Relaxed surfaces of NbMnCo2 (P4/mmm)

Miller indices refer to the conventional cell with roughly a = 3.0 Å, c = 6.0 Å. A slab's termination, or an adsorbate's site, needn't be the most stable one. Unless it was free, the lattice is the bulk crystal's, which may come from another functional.

A (110) slab (10 Co, 5 Mn and 5 Nb atoms, net moment 28.8 μB), relaxed in r2SCAN:
20
Lattice="4.2349 0 0 0 5.9366 0 0 0 23.2498" pbc="T T F"
Nb 2.117 0 7.309
Mn 2.117 2.968 7.419
Co 0 1.475 7.547
Co 0 4.462 7.547
Nb 0 0 9.497
Co 2.117 1.505 9.49
Mn 0 2.968 9.526
Co 2.117 4.432 9.49
Nb 2.117 0 11.625
Co 0 1.537 11.625
Mn 2.117 2.968 11.625
Co 0 4.399 11.625
Mn 0 2.968 13.724
Nb 0 0 13.753
Co 2.117 1.505 13.76
Co 2.117 4.432 13.76
Co 0 1.475 15.703
Co 0 4.462 15.703
Mn 2.117 2.968 15.83
Nb 2.117 0 15.941

A (102) slab (10 Co, 5 Mn and 5 Nb atoms, net moment 29.7 μB), relaxed in r2SCAN:
20
Lattice="2.9945 0 0 0 8.4328 0 0 0 23.2883" pbc="T T F"
Nb 0 4.319 7.375
Co 1.497 2.177 7.461
Mn 0 8.352 7.472
Co 1.497 6.248 7.635
Nb 0 2.083 9.484
Co 1.497 4.214 9.539
Co 1.497 8.355 9.523
Mn 0 6.274 9.596
Co 1.497 2.066 11.64
Mn 0 4.142 11.644
Co 1.497 6.218 11.648
Nb 0 8.359 11.644
Mn 0 2.011 13.693
Co 1.497 4.07 13.75
Nb 0 6.201 13.804
Co 1.497 8.362 13.765
Co 1.497 2.036 15.653
Co 1.497 6.107 15.827
Mn 0 8.365 15.816
Nb 0 3.966 15.914

A (001) slab (6 Co, 3 Mn and 3 Nb atoms, net moment 18.6 μB), relaxed in r2SCAN with the first 6 atoms held:
12
Lattice="2.9945 0 0 0 2.9945 0 0 0 31.159" pbc="T T F"
Co 1.497 1.497 11.896
Mn 0 0 13.327
Co 1.497 1.497 14.757
Nb 0 0 16.295
Co 1.497 1.497 17.832
Mn 0 0 19.263
Mn 0 0 7.37
Co 1.497 1.497 8.795
Nb 0 0 10.356
Co 1.497 1.497 20.689
Nb 0 0 22.243
Co 1.497 1.497 23.626

A (103) slab (28 Co, 14 Mn and 14 Nb atoms, net moment 85.4 μB), relaxed in r2SCAN:
56
Lattice="2.9945 0 0 0 21.5359 0 0 0 26.3367" pbc="T T F"
Mn 0 1.665 7.533
Co 1.497 14.691 7.842
Co 1.497 3.784 7.93
Nb 0 16.714 8.166
Nb 0 5.884 8.254
Co 1.497 18.572 8.762
Co 1.497 7.695 8.884
Mn 0 9.749 9.041
Mn 0 20.661 9.033
Co 1.497 11.965 9.366
Co 1.497 1.188 9.46
Nb 0 14.081 9.746
Nb 0 3.308 9.931
Co 1.497 16.179 10.243
Co 1.497 5.374 10.379
Mn 0 18.192 10.701
Mn 0 7.367 10.811
Co 1.497 9.427 11.076
Co 1.497 20.231 11.061
Nb 0 11.549 11.397
Nb 0 0.78 11.551
Co 1.497 13.638 11.872
Co 1.497 2.876 12.039
Mn 0 15.678 12.277
Mn 0 4.905 12.44
Co 1.497 17.714 12.687
Co 1.497 6.942 12.811
Nb 0 9.044 13.168
Nb 0 19.812 13.168
Co 1.497 11.147 13.525
Co 1.497 0.375 13.649
Mn 0 13.184 13.897
Mn 0 2.411 14.059
Co 1.497 15.212 14.297
Co 1.497 4.45 14.465
Nb 0 17.308 14.785
Nb 0 6.539 14.94
Co 1.497 8.662 15.26
Co 1.497 19.393 15.275
Mn 0 10.721 15.526
Mn 0 21.432 15.636
Co 1.497 12.715 15.957
Co 1.497 1.91 16.094
Nb 0 14.78 16.406
Nb 0 4.008 16.59
Co 1.497 16.901 16.876
Co 1.497 6.124 16.971
Mn 0 8.339 17.295
Mn 0 18.963 17.304
Co 1.497 10.394 17.453
Co 1.497 21.052 17.575
Nb 0 12.204 18.083
Nb 0 1.375 18.171
Co 1.497 14.305 18.407
Co 1.497 3.397 18.495
Mn 0 16.423 18.803
